Relaxed surfaces of Y4SbS2 (Cmcm)

Miller indices refer to the conventional cell with roughly a = 4.1 Å, b = 13.0 Å, c = 13.4 Å. A slab's termination, or an adsorbate's site, needn't be the most stable one. Unless it was free, the lattice is the bulk crystal's, which may come from another functional.

A (130) slab (16 S, 8 Sb and 32 Y atoms), relaxed in r2SCAN:
56
Lattice="8.8621 0 0 0 13.2819 0 0 0 26.1009" pbc="T T F"
Sb 8.239 9.961 7.519
Y 2.346 9.961 7.9
S 3.036 7.39 8.215
Y 5.699 8.262 8.236
Y 5.699 11.661 8.236
S 3.036 12.533 8.215
S 6.642 0.828 8.75
S 6.642 5.813 8.75
Y 0.412 6.693 8.823
Y 0.412 13.23 8.823
Sb 1.445 3.32 9.233
Y 4.036 1.507 9.324
Y 4.036 5.134 9.324
Y 7.243 3.32 9.556
Y 8.641 9.961 10.625
Sb 5.584 9.961 10.726
Y 2.983 8.169 10.964
Y 2.983 11.754 10.964
S 0.349 7.442 11.372
S 0.349 12.481 11.372
Y 6.578 6.662 11.511
Y 6.578 13.261 11.511
S 3.95 0.777 11.932
S 3.95 5.864 11.932
Y 1.341 1.567 12.09
Y 1.341 5.074 12.09
Y 4.652 3.32 12.397
Sb 7.671 3.32 12.552
Sb 2.725 9.961 13.549
Y 5.743 9.961 13.704
Y 0.192 8.208 14.011
Y 0.192 11.715 14.011
S 6.445 7.418 14.168
S 6.445 12.505 14.168
Y 3.818 0.021 14.59
Y 3.818 6.62 14.59
S 1.184 0.801 14.729
S 1.184 5.84 14.729
Y 7.412 1.528 15.137
Y 7.412 5.113 15.137
Sb 4.811 3.32 15.375
Y 1.755 3.32 15.476
Y 3.152 9.961 16.545
Y 6.36 8.148 16.776
Y 6.36 11.775 16.776
Sb 0.088 9.961 16.868
Y 1.121 0.052 17.278
Y 1.121 6.589 17.278
S 3.753 7.469 17.35
S 3.753 12.454 17.35
S 7.359 0.749 17.886
Y 4.697 1.621 17.865
Y 4.697 5.02 17.865
S 7.359 5.892 17.886
Y 8.05 3.32 18.201
Sb 2.157 3.32 18.582

A (023) slab (24 S, 12 Sb and 48 Y atoms), relaxed in r2SCAN:
84
Lattice="8.1107 0 0 2.0277 23.4565 0 0 0 26.2475" pbc="T T F"
Y 4.054 2.691 8.13
Y 8.111 2.718 8.135
Y 3.876 23.094 8.103
Y 8.29 23.096 8.102
Y 2.028 19.659 8.246
Y 4.058 6.952 8.861
Y 8.108 6.955 8.86
S 2.028 8.777 8.893
S 6.083 8.779 8.894
S 4.158 20.688 9.337
S 8.008 20.689 9.336
Sb 2.033 4.606 9.439
Sb 6.077 4.604 9.433
S 2.028 12.483 9.49
S 6.083 12.499 9.501
S 4.056 0.521 9.592
S 8.109 0.629 9.77
Y 4.058 10.529 9.768
Y 8.108 10.529 9.769
Sb 2.028 16.723 9.76
Y 4.045 14.371 9.981
Y 8.121 14.371 9.981
Sb 6.083 16.572 9.981
Y 6.083 21.717 10.947
Y 4.106 18.567 11.036
Y 8.06 18.568 11.036
Y 2.028 21.723 10.95
Y 2.05 1.787 11.116
Y 6.061 1.792 11.117
Y 2.027 8.062 11.622
Y 6.084 8.078 11.63
Y 4.057 4.905 11.768
Y 8.108 4.905 11.764
Y 2.027 12.23 12.241
Y 6.083 12.227 12.252
S 4.048 14.092 12.637
S 8.118 14.093 12.637
S 4.053 2.453 12.927
S 8.114 2.462 12.92
Sb 4.049 9.996 12.912
Sb 8.117 9.994 12.913
Y 2.028 15.936 13.124
Y 6.083 15.936 13.124
S 2.025 5.953 13.328
S 6.086 5.962 13.321
Sb 4.049 21.877 13.334
Sb 8.117 21.876 13.336
S 4.048 17.779 13.611
S 8.118 17.779 13.611
Y 2.028 19.642 14.007
Y 6.083 19.644 13.995
Y 2.03 3.51 14.483
Y 6.081 3.51 14.479
Y 4.055 0.337 14.618
Y 8.112 0.353 14.626
Y 4.078 6.623 15.131
Y 8.088 6.628 15.132
Y 4.106 13.304 15.212
Y 8.06 13.304 15.211
Y 2.028 10.148 15.297
Y 6.083 10.155 15.3
Sb 6.083 15.3 16.266
Y 4.045 17.501 16.267
Y 8.121 17.5 16.267
S 2.029 7.786 16.477
Sb 2.028 15.148 16.488
Y 4.058 21.342 16.479
Y 8.109 21.342 16.479
S 6.082 7.894 16.655
S 6.083 19.373 16.747
Sb 4.062 3.811 16.814
Sb 8.105 3.809 16.808
S 2.027 19.388 16.758
S 4.158 11.183 16.911
S 8.008 11.183 16.91
Y 2.031 1.46 17.387
Y 6.08 1.463 17.386
S 2.028 23.095 17.354
S 6.083 23.092 17.353
Y 2.027 12.213 18.001
Y 2.027 5.697 18.113
Y 6.084 5.724 18.118
Y 3.876 8.776 18.146
Y 8.29 8.777 18.145

A (012) slab (16 S, 8 Sb and 32 Y atoms), relaxed in r2SCAN:
56
Lattice="4.0554 0 0 0 28.9989 0 0 0 27.0875" pbc="T T F"
S 0 4.188 7.814
Y 0 14.903 8.754
S 2.028 20.983 8.764
Sb 2.028 28.86 8.84
S 2.028 24.728 8.898
Y 0 19.174 8.963
Y 2.028 5.186 9.133
Y 2.028 11.82 9.072
Y 0 26.655 9.153
Y 0 2.015 9.371
Y 0 8.454 9.401
Y 0 22.831 9.414
Sb 2.028 16.926 9.845
S 0 12.982 10.558
S 2.028 9.682 10.73
Sb 0 5.723 11.645
Y 2.028 20.645 11.567
Y 2.028 24.839 11.659
Y 2.028 14.368 11.838
S 0 26.736 11.815
Y 2.028 28.628 12.031
S 0 1.567 12.094
Y 0 10.851 12.137
Y 0 17.529 12.114
Y 2.028 3.447 12.287
Y 2.028 7.77 12.615
Sb 0 22.72 12.596
S 2.028 18.78 13.532
S 0 15.239 13.555
Sb 2.028 11.299 14.492
Y 0 26.249 14.473
Y 0 1.573 14.801
S 2.028 3.453 14.994
Y 2.028 16.49 14.974
Y 2.028 23.168 14.951
Y 0 5.391 15.056
Y 0 19.651 15.25
S 2.028 7.283 15.272
Y 0 9.18 15.428
Sb 2.028 28.296 15.443
Y 0 13.374 15.521
S 0 24.337 16.358
S 2.028 21.037 16.53
Sb 0 17.093 17.242
Y 2.028 3.005 17.716
Y 2.028 11.188 17.673
Y 2.028 25.565 17.687
Y 2.028 7.364 17.935
Y 0 22.198 18.016
Y 0 28.833 17.955
Y 2.028 14.845 18.124
Sb 0 5.159 18.247
S 0 9.291 18.189
S 0 13.036 18.323
Y 2.028 19.116 18.334
S 2.028 0.833 19.274

A (134) slab (20 S, 10 Sb and 40 Y atoms), relaxed in r2SCAN:
70
Lattice="8.8621 0 0 2.2725 17.7642 0 0 0 27.1984" pbc="T T F"
Sb 7.079 0.148 7.724
Y 6.404 17.683 7.916
S 5.064 11.273 8.463
Y 9.266 14.766 8.481
Y 0.782 1.354 8.712
S 3.38 2.294 8.689
Y 6.036 2.884 9.306
S 8.672 3.781 9.37
Y 2.766 12.071 9.58
S 8.889 12.289 9.725
Y 3.573 15.707 9.839
Y 2.419 4.463 9.862
Y 4.992 9.132 9.973
Sb 6.69 15.66 10.071
Sb 5.047 6.042 10.305
Y 6.263 12.55 10.487
S 2.472 9.55 10.604
Y 8.021 5.963 10.837
Y 9.171 17.331 10.826
S 0.679 0.215 11.128
Y 3.328 1.037 11.326
Y 8.913 10.203 11.642
S 5.919 1.873 11.743
Y 8.575 2.587 11.956
Y 9.549 13.816 11.976
Y 2.504 7.222 12.079
S 6.173 10.29 12.062
Sb 3.774 13.709 12.132
S 8.739 7.644 12.815
Sb 2.318 4.158 12.891
Y 5.402 4.238 12.899
Y 3.559 10.661 12.894
Y 6.339 15.276 13.069
S 8.989 16.057 13.33
Y 6.078 7.972 13.599
Y 2.784 16.854 13.599
S 5.44 17.651 13.869
Y 5.818 0.669 14.13
Y 8.598 5.284 14.305
Y 6.755 11.707 14.299
Sb 9.839 11.787 14.307
S 3.418 8.301 14.384
Sb 8.383 2.236 15.066
S 5.983 5.655 15.136
Y 9.653 8.723 15.119
Y 2.608 2.128 15.223
Y 3.582 13.357 15.242
S 6.238 14.072 15.455
Y 3.244 5.742 15.556
Y 8.829 14.908 15.872
S 2.615 15.73 16.07
Y 4.135 9.982 16.362
Y 5.258 16.378 16.372
S 0.823 6.394 16.594
Y 5.894 3.395 16.711
Sb 7.11 9.902 16.893
Sb 5.467 0.285 17.128
Y 7.165 6.813 17.226
Y 9.738 11.482 17.337
Y 8.584 0.238 17.36
S 3.267 3.655 17.474
Y 0.529 3.874 17.619
S 3.485 12.164 17.829
Y 6.121 13.061 17.893
S 8.777 13.651 18.509
Y 2.512 14.59 18.486
Y 2.891 1.179 18.718
S 7.093 4.672 18.735
Y 8.025 16.026 19.282
Sb 5.077 15.796 19.475

A (134) slab (32 S, 16 Sb and 64 Y atoms), relaxed in r2SCAN:
112
Lattice="8.8621 0 0 2.2725 17.7642 0 0 0 33.8134" pbc="T T F"
Sb 7.006 0.161 7.727
Y 6.343 17.653 7.918
S 5.091 11.255 8.474
Y 9.281 14.783 8.495
Y 0.715 1.321 8.728
S 3.307 2.249 8.711
Y 5.963 2.875 9.294
S 8.595 3.755 9.377
Y 2.799 12.077 9.583
S 8.925 12.3 9.716
Y 2.337 4.436 9.848
Y 3.574 15.715 9.882
Y 5.038 9.097 9.966
Sb 4.965 5.964 10.064
Sb 6.689 15.667 10.087
Y 6.303 12.556 10.483
S 2.515 9.554 10.589
Y 7.926 5.978 10.795
Y 9.155 17.339 10.852
S 0.651 0.228 11.156
Y 3.299 1.003 11.35
Y 8.938 10.206 11.619
S 5.889 1.878 11.758
Y 8.536 2.604 11.985
Y 2.477 7.221 12.019
S 6.19 10.299 12.05
Y 9.573 13.822 11.98
Sb 3.816 13.706 12.156
Y 5.335 4.281 12.796
S 8.694 7.623 12.768
Sb 2.279 4.185 12.882
Y 3.564 10.67 12.873
Y 6.355 15.306 13.084
S 9.004 16.077 13.336
Y 2.797 16.833 13.611
Y 6.146 8.143 13.799
S 5.438 17.663 13.913
Y 5.799 0.678 14.183
Y 6.813 11.814 14.214
Y 8.544 5.289 14.307
S 3.42 8.328 14.295
Sb 9.873 11.794 14.309
S 5.919 5.646 15.025
Y 9.668 8.721 15.029
Sb 8.369 2.247 15.119
Y 2.535 2.174 15.15
Y 3.586 13.362 15.251
S 6.235 14.098 15.516
Y 3.312 6.046 15.818
Y 8.87 14.861 15.804
S 2.628 15.708 16.115
Y 4.056 9.844 16.437
Y 5.272 16.442 16.394
Y 5.797 3.329 16.542
S 9.524 6.393 16.547
Sb 7.115 9.776 16.505
Sb 5.553 0.294 17.309
S 3.144 3.677 17.266
Y 6.871 6.741 17.271
Y 8.612 0.226 17.376
Y 9.669 11.392 17.42
S 3.451 12.125 17.698
Y 9.356 4.024 17.995
Y 6.071 12.973 18.009
S 8.706 13.735 18.297
Y 2.493 14.471 18.562
Sb 4.299 7.822 18.694
Y 1.271 7.895 18.663
Y 3 1.349 18.784
S 6.749 4.424 18.788
S 0.386 1.741 19.518
Y 4.124 4.78 19.506
Sb 5.067 16.039 19.504
Y 6.869 9.392 19.63
Y 8.127 16.02 19.599
S 9.503 10.171 19.901
Y 6.522 1.927 20.015
Y 3.281 11 20.202
S 5.936 11.757 20.478
Y 8.586 12.528 20.73
Sb 1.527 5.884 20.931
Y 2.514 17.163 20.941
S 3.974 2.446 21.046
Y 7.333 5.788 21.017
Sb 2.262 14.128 21.657
Y 1.329 2.849 21.794
Y 4.132 7.465 21.828
Y 5.368 14.011 21.833
S 8.75 17.534 21.764
S 6.779 8.192 22.055
Y 6.003 17.628 22.195
Y 9.369 9.067 22.464
S 3.155 9.841 22.658
Y 4.742 4.092 23.019
Y 5.786 10.495 22.962
S 1.291 0.515 23.224
Y 8.638 15.278 23.33
Sb 7.703 4.106 23.749
Sb 8.252 12.166 23.726
Y 7.63 0.973 23.847
Y 2.505 12.119 23.932
Y 1.469 5.634 23.965
S 6.016 15.534 24.097
Y 3.279 15.757 24.23
S 4.073 6.314 24.437
Y 6.705 7.194 24.519
S 9.361 7.82 25.103
Y 3.091 8.749 25.086
Y 5.66 13.051 25.318
S 9.849 16.579 25.34
Y 8.598 10.181 25.895
Sb 5.662 9.909 26.086

A (023) slab (12 S, 6 Sb and 24 Y atoms), relaxed in r2SCAN with the first 14 atoms held:
42
Lattice="4.0554 0 0 2.0277 23.4565 0 0 0 25.8171" pbc="T T F"
Y 2.028 1.552 11.299
Y 2.028 8.042 11.73
Y 4.055 4.912 11.751
Y 2.028 12.251 12.449
S 4.055 14.08 12.809
S 4.055 2.511 12.918
Sb 4.055 9.917 13.017
Y 2.028 15.936 13.124
Sb 4.055 21.955 13.23
S 2.028 5.904 13.329
S 4.055 17.791 13.438
Y 2.028 19.62 13.798
Y 4.055 0.373 14.518
Y 2.028 3.503 14.497
Y 2.028 19.563 7.947
Y 4.055 22.981 8.011
Y 4.055 2.641 8.128
Y 4.055 6.93 8.924
S 2.028 8.764 9.006
S 4.055 20.626 9.325
Sb 2.028 4.522 9.433
S 4.055 0.53 9.661
S 2.028 12.453 9.682
Sb 2.028 16.59 9.695
Y 4.055 10.507 9.901
Y 4.055 14.322 10.098
Y 2.028 21.623 10.844
Y 4.055 18.47 10.889
Y 4.055 6.62 15.116
Y 2.028 10.217 15.424
Y 4.055 13.338 15.485
Y 4.055 17.598 16.108
Sb 2.028 15.383 16.278
Y 4.055 21.375 16.343
S 2.028 7.824 16.552
S 2.028 19.46 16.572
Sb 4.055 3.795 16.817
S 4.055 11.054 17.024
S 2.028 23.091 17.259
Y 2.028 1.441 17.356
Y 2.028 5.689 18.127
Y 4.055 8.623 18.184

A (001) slab (8 S, 4 Sb and 16 Y atoms), relaxed in r2SCAN:
28
Lattice="4.0554 0 0 0 12.8892 0 0 0 28.5819" pbc="T T F"
Y 2.028 0.839 7.728
Sb 0 11.582 8
Y 0 3.425 9.373
Y 2.028 9.812 9.392
S 0 8.013 10.029
S 2.028 1.745 10.212
Y 0 12.886 10.911
Y 2.028 6.576 11.316
S 0 4.735 11.745
S 2.028 11.138 11.713
Y 2.028 3.063 12.512
Y 0 9.408 12.453
Sb 0 1.43 14.293
Y 0 5.567 14.318
Sb 2.028 7.875 14.289
Y 2.028 12.012 14.264
Y 2.028 2.963 16.129
Y 0 9.508 16.07
S 2.028 11.18 16.837
S 0 4.693 16.868
Y 0 0.131 17.266
Y 2.028 6.441 17.671
S 0 8.19 18.37
S 2.028 1.569 18.553
Y 0 3.368 19.19
Y 2.028 9.87 19.209
Sb 2.028 5.138 20.582
Y 0 7.283 20.854

A (012) slab (16 S, 8 Sb and 32 Y atoms), relaxed in r2SCAN with the first 25 atoms held:
56
Lattice="4.0554 0 0 0 28.9989 0 0 0 26.2925" pbc="T T F"
Sb 2.028 28.9 11.436
Y 0 14.909 11.698
Y 0 19.175 11.882
S 2.028 21.035 12.009
Y 2.028 5.026 12.062
Y 0 8.416 12.087
Y 2.028 11.807 12.113
Y 0 22.916 12.087
S 2.028 24.796 12.166
Y 0 26.656 12.293
Y 0 1.923 12.477
Sb 2.028 16.931 12.739
S 2.028 9.572 13.573
S 0 12.989 13.553
Sb 0 5.63 14.387
Y 2.028 20.638 14.649
Y 2.028 24.904 14.834
Y 0 10.754 15.014
Y 2.028 14.145 15.039
S 0 26.764 14.96
Y 2.028 28.644 15.039
S 0 1.526 15.118
Y 0 17.536 15.064
Y 2.028 3.386 15.244
Y 2.028 7.652 15.429
S 2.028 27.066 7.682
S 0 1.676 7.794
Y 2.028 9.119 8.817
Y 0 28.248 8.837
S 0 15.252 8.89
Sb 0 23.004 8.904
Y 2.028 13.441 9.038
Y 0 6.116 9.092
S 0 18.947 9.109
Y 2.028 2.574 9.221
Y 2.028 20.844 9.335
Y 2.028 25.11 9.436
Y 2.028 17.082 9.579
Sb 0 11.142 9.868
S 0 3.866 10.641
S 2.028 7.222 10.617
Sb 0 22.675 15.646
S 0 15.34 16.514
S 2.028 18.681 16.502
Sb 2.028 11.411 17.261
Y 0 5.457 17.553
Y 0 26.367 17.627
Y 0 20.118 17.709
Y 0 1.658 17.791
S 2.028 3.574 18.018
Y 2.028 16.459 18.035
Y 2.028 23.067 18.022
Y 0 9.105 18.085
S 2.028 7.29 18.234
Sb 2.028 28.475 18.25
Y 0 13.44 18.314

A (025) slab (20 S, 10 Sb and 40 Y atoms), relaxed in r2SCAN with the first 25 atoms held:
70
Lattice="4.0554 0 0 2.0277 34.853 0 0 0 27.5374" pbc="T T F"
Sb 2.028 12.763 11.518
Y 2.028 17.922 11.708
Y 4.055 14.865 12.384
S 4.055 25.983 12.52
S 2.028 8.735 12.593
Y 4.055 10.599 12.562
Y 4.055 6.855 12.674
Y 4.055 3.111 12.786
S 2.028 4.975 12.755
S 2.028 22.58 12.828
Y 2.028 33.698 12.964
Y 4.055 30.641 13.64
Sb 2.028 0.947 13.83
Y 2.028 27.261 13.902
Sb 4.055 18.721 13.974
Y 4.055 23.88 14.164
Y 2.028 20.824 14.84
S 4.055 14.694 15.049
Y 2.028 16.558 15.018
S 2.028 31.942 14.975
Y 2.028 12.813 15.13
Y 2.028 9.069 15.242
S 4.055 10.933 15.211
S 4.055 28.538 15.284
Y 2.028 4.803 15.42
S 4.055 31.569 7.512
S 4.055 27.844 7.603
Y 2.028 33.379 7.742
S 2.028 10.854 7.95
Y 2.028 26.056 7.923
Y 2.028 21.757 8.087
Y 2.028 29.728 8.174
Y 4.055 18.727 8.624
Sb 4.055 23.869 8.987
Y 4.055 12.014 9.129
Y 2.028 15.314 9.161
Sb 4.055 6.771 9.493
Y 2.028 8.946 9.819
S 4.055 2.724 10.017
S 2.028 19.985 10.036
Y 2.028 4.643 10.093
Y 4.055 31.934 10.288
S 2.028 33.836 10.323
S 4.055 16.66 10.38
Y 4.055 27.704 10.429
Y 2.028 0.882 10.498
Y 4.055 21.445 11.243
Y 2.028 24.671 11.174
Sb 2.028 29.804 11.412
Y 4.055 1.744 16.095
Sb 4.055 6.909 16.169
Sb 2.028 24.751 16.367
Y 4.055 33.184 16.446
Y 2.028 29.847 16.684
Y 4.055 18.814 17.14
Y 4.055 26.841 17.276
S 2.028 3.009 17.417
Y 4.055 22.504 17.362
Y 4.055 15.056 17.702
S 2.028 20.704 17.659
S 2.028 16.979 17.766
S 2.028 34.542 17.775
Y 4.055 10.738 17.981
Sb 2.028 12.92 18.31
Y 4.055 4.335 18.649
Y 2.028 7.638 18.6
Sb 4.055 30.788 18.697
Y 2.028 0.968 19.171
Y 2.028 32.723 19.692
S 4.055 8.774 19.799

A (025) slab (20 S, 10 Sb and 40 Y atoms), relaxed in r2SCAN with the first 26 atoms held:
70
Lattice="4.0554 0 0 2.0277 34.853 0 0 0 27.4444" pbc="T T F"
Y 4.055 9.386 11.488
Sb 2.028 0.846 11.56
Y 2.028 6.005 11.75
Y 4.055 2.949 12.427
S 4.055 14.067 12.562
S 4.055 31.672 12.635
Y 2.028 33.536 12.604
Y 2.028 29.791 12.716
Y 2.028 26.047 12.828
S 4.055 27.911 12.797
S 2.028 10.663 12.871
Y 2.028 21.781 13.006
Y 4.055 18.725 13.682
Y 2.028 15.344 13.944
Sb 4.055 23.883 13.873
Sb 4.055 6.805 14.016
Y 4.055 11.964 14.206
Y 2.028 8.907 14.883
S 2.028 20.025 15.018
S 4.055 2.777 15.091
Y 2.028 4.641 15.06
Y 2.028 0.897 15.172
S 4.055 16.621 15.327
Y 4.055 32.006 15.284
S 2.028 33.869 15.253
Y 4.055 27.739 15.462
S 4.055 19.626 7.555
S 4.055 15.896 7.654
S 4.055 2.317 7.771
Y 2.028 21.435 7.782
Y 2.028 14.108 7.983
S 4.055 33.572 7.973
Y 2.028 9.819 8.168
Y 2.028 17.787 8.217
Y 4.055 6.845 8.7
Y 2.028 34.845 9.025
Y 2.028 3.341 9.107
Sb 4.055 11.921 9.062
Sb 2.028 29.638 9.537
Y 4.055 31.776 9.89
S 2.028 8.077 10.122
S 2.028 25.62 10.064
Y 4.055 27.527 10.141
Y 4.055 20 10.329
S 4.055 4.732 10.432
S 2.028 21.898 10.364
Y 4.055 15.778 10.474
Y 4.055 23.793 10.553
Y 2.028 12.753 11.237
Sb 2.028 17.875 11.457
Y 2.028 24.693 16.146
Sb 2.028 29.851 16.285
Sb 2.028 12.828 16.411
Y 4.055 21.259 16.495
Y 2.028 17.929 16.729
Y 4.055 6.902 17.185
Y 4.055 14.918 17.315
Y 4.055 10.583 17.409
S 4.055 25.949 17.478
Y 4.055 3.137 17.743
S 2.028 8.786 17.706
S 2.028 5.064 17.809
S 2.028 22.625 17.796
Y 2.028 33.702 17.944
Sb 2.028 1.001 18.385
Y 2.028 27.475 18.561
Y 4.055 30.447 18.615
Sb 4.055 18.867 18.746
Y 4.055 23.877 19.202
Y 2.028 20.82 19.732

A (045) slab (20 S, 10 Sb and 40 Y atoms), relaxed in r2SCAN with the first 30 atoms held:
70
Lattice="4.0554 0 0 2.0277 41.7608 0 0 0 26.8235" pbc="T T F"
Sb 4.055 39.299 11.326
S 4.055 1.563 11.366
Y 2.028 11.306 11.749
Y 4.055 24.115 11.718
Y 2.028 36.924 11.687
S 2.028 4.907 12.071
Sb 4.055 8.931 12.111
S 4.055 13.097 12.268
Y 2.028 27.423 12.462
Y 2.028 14.918 12.743
Y 4.055 30.543 12.714
Y 2.028 41.054 12.772
Y 2.028 2.413 13.024
S 4.055 16.739 13.219
Sb 4.055 20.905 13.375
S 2.028 24.929 13.415
Y 2.028 18.53 13.737
Y 4.055 5.721 13.768
Y 4.055 34.673 13.799
S 4.055 28.274 14.121
Sb 2.028 32.298 14.161
S 2.028 36.464 14.317
Y 2.028 9.029 14.512
Y 4.055 12.149 14.764
Y 2.028 22.66 14.822
Y 4.055 38.285 14.793
Y 4.055 25.78 15.074
S 2.028 40.106 15.269
Sb 4.055 2.511 15.425
S 2.028 6.535 15.465
Y 4.055 6.116 7.723
S 2.028 8.01 7.928
Sb 2.028 3.785 8.142
Y 4.055 22.57 8.385
Y 2.028 25.486 8.72
Y 4.055 9.693 9.032
S 2.028 11.617 8.985
S 4.055 20.037 9.272
Y 4.055 13.451 9.608
Sb 2.028 15.676 9.633
Y 2.028 0.861 9.817
Y 2.028 29.719 9.825
S 2.028 23.225 10.071
Sb 4.055 27.295 10.119
S 4.055 31.53 10.069
Y 4.055 4.048 10.432
Y 2.028 7.134 10.596
Y 4.055 17.641 10.6
Y 2.028 20.737 10.943
Y 2.028 33.171 11.118
S 4.055 35.126 11.059
Y 2.028 0.14 15.701
Y 4.055 16.254 15.891
Y 2.028 28.859 15.956
S 4.055 9.86 16.148
Sb 2.028 13.956 16.089
Y 4.055 20.026 16.426
S 2.028 18.072 16.475
Y 4.055 32.37 16.596
Y 2.028 4.31 16.837
Y 2.028 35.385 16.771
Y 4.055 7.368 17.18
Sb 2.028 25.87 17.419
Y 2.028 10.923 17.512
S 2.028 21.665 17.474
S 4.055 29.894 17.511
Y 4.055 23.468 17.733
S 2.028 33.127 18.258
Y 4.055 27.644 18.885
Y 2.028 30.577 19.182

A (045) slab (20 S, 10 Sb and 40 Y atoms), relaxed in r2SCAN with the first 30 atoms held:
70
Lattice="4.0554 0 0 2.0277 41.7608 0 0 0 26.8545" pbc="T T F"
Sb 2.028 15.932 11.357
S 4.055 19.957 11.397
Y 2.028 0.748 11.749
Y 4.055 13.557 11.718
Y 2.028 29.701 11.78
S 2.028 23.301 12.102
Sb 4.055 27.325 12.142
S 4.055 31.491 12.299
Y 4.055 4.057 12.493
Y 2.028 7.177 12.745
Y 4.055 17.687 12.803
Y 2.028 33.312 12.774
Y 2.028 20.807 13.055
S 4.055 35.133 13.25
S 4.055 1.563 13.446
Sb 4.055 39.299 13.406
Y 2.028 11.306 13.83
Y 4.055 24.115 13.799
Y 2.028 36.924 13.768
S 2.028 4.907 14.152
Sb 4.055 8.931 14.192
S 4.055 13.097 14.348
Y 2.028 27.423 14.543
Y 2.028 14.918 14.824
Y 4.055 30.543 14.795
Y 2.028 41.054 14.853
Y 2.028 2.413 15.105
S 4.055 16.739 15.3
Sb 4.055 20.905 15.456
S 2.028 24.929 15.496
Y 4.055 24.524 7.765
S 2.028 26.432 7.974
Y 2.028 37.33 7.95
Sb 2.028 22.182 8.168
Y 4.055 40.77 8.304
Y 4.055 2.102 8.694
S 2.027 30.079 9.025
Y 4.055 28.128 9.062
Sb 2.028 34.226 9.416
S 4.055 38.302 9.393
Y 4.055 31.917 9.611
Y 2.028 19.272 9.834
Y 4.055 6.323 9.86
S 2.028 41.623 10.035
Sb 2.028 3.873 10.148
S 2.028 8.142 10.096
Y 4.055 22.452 10.464
Y 2.028 25.542 10.629
Y 4.055 36.007 10.76
Y 2.028 39.161 10.996
Y 4.055 9.794 11.145
S 2.028 11.753 11.09
Y 2.028 18.533 15.732
Sb 2.028 32.479 15.845
Y 4.055 34.699 15.89
Y 4.055 5.486 15.991
S 4.055 28.165 16.2
S 2.028 36.52 16.516
Y 4.055 38.449 16.457
Y 2.028 9 16.624
Y 4.056 12.017 16.802
Y 2.028 22.694 16.866
Y 4.055 25.647 17.134
Sb 4.055 2.508 17.444
S 2.028 6.527 17.544
S 2.028 40.08 17.519
Y 2.028 0.113 17.773
S 4.055 9.757 18.287
Y 2.028 4.277 18.92
Y 4.055 7.208 19.221

A (013) slab (20 S, 10 Sb and 40 Y atoms), relaxed in r2SCAN with the first 26 atoms held:
70
Lattice="4.0554 0 0 0 40.8852 0 0 0 25.648" pbc="T T F"
S 0 14.77 10.999
Y 2.028 22.497 10.979
Y 0 3.664 11.531
S 2.028 11.391 11.511
Sb 0 24.647 11.717
Y 0 19.487 11.837
Y 0 40.301 11.965
S 2.028 38.443 12.108
Y 2.028 16.128 12.302
Y 0 36.57 12.302
S 2.028 34.698 12.495
Y 0 32.84 12.639
Y 0 12.769 12.766
Sb 0 7.608 12.886
S 2.028 20.865 13.092
Y 0 28.592 13.072
Y 2.028 9.759 13.625
S 0 17.486 13.605
Sb 2.028 30.742 13.811
Y 2.028 25.582 13.931
Y 2.028 5.511 14.059
S 0 3.652 14.202
Y 2.028 1.78 14.395
Y 0 22.223 14.395
S 0 40.793 14.589
Y 2.028 38.935 14.732
Y 0 7.241 7.732
S 2.028 26.148 7.753
Y 0 27.983 7.872
S 2.028 22.439 8.138
Y 2.028 3.821 8.382
Y 0 0.782 8.513
Y 0 24.357 8.532
Y 0 20.669 8.556
S 2.028 8.797 8.738
Y 0 16.366 8.935
Sb 0 36.344 9.103
Y 2.028 38.537 9.387
S 0 5.307 9.461
Y 2.028 13.429 9.694
Sb 2.028 18.52 9.707
Y 2.028 34.241 9.838
S 0 32.32 9.914
Y 0 9.832 10.399
S 0 28.597 10.424
Y 2.028 26.709 10.489
Y 2.028 30.48 10.47
Y 2.028 6.729 10.641
Sb 2.028 1.494 10.807
Sb 2.028 13.716 14.939
Y 2.028 18.871 14.914
S 0 26.92 15.168
Y 2.028 34.751 15.254
Sb 0 36.924 15.59
Y 0 15.878 15.665
S 2.028 23.617 15.689
Y 0 7.886 16.055
Y 0 11.562 16.078
Y 0 31.736 16.294
Y 2.028 28.38 16.409
S 2.028 9.786 16.471
Y 0 4.163 16.82
S 2.028 6.086 16.787
Sb 0 19.96 16.844
Y 0 24.948 17.035
Y 0 40.828 17.207
S 2.028 33.073 17.271
Sb 2.028 2.057 17.622
Y 2.028 21.943 17.728
S 0 29.49 17.684
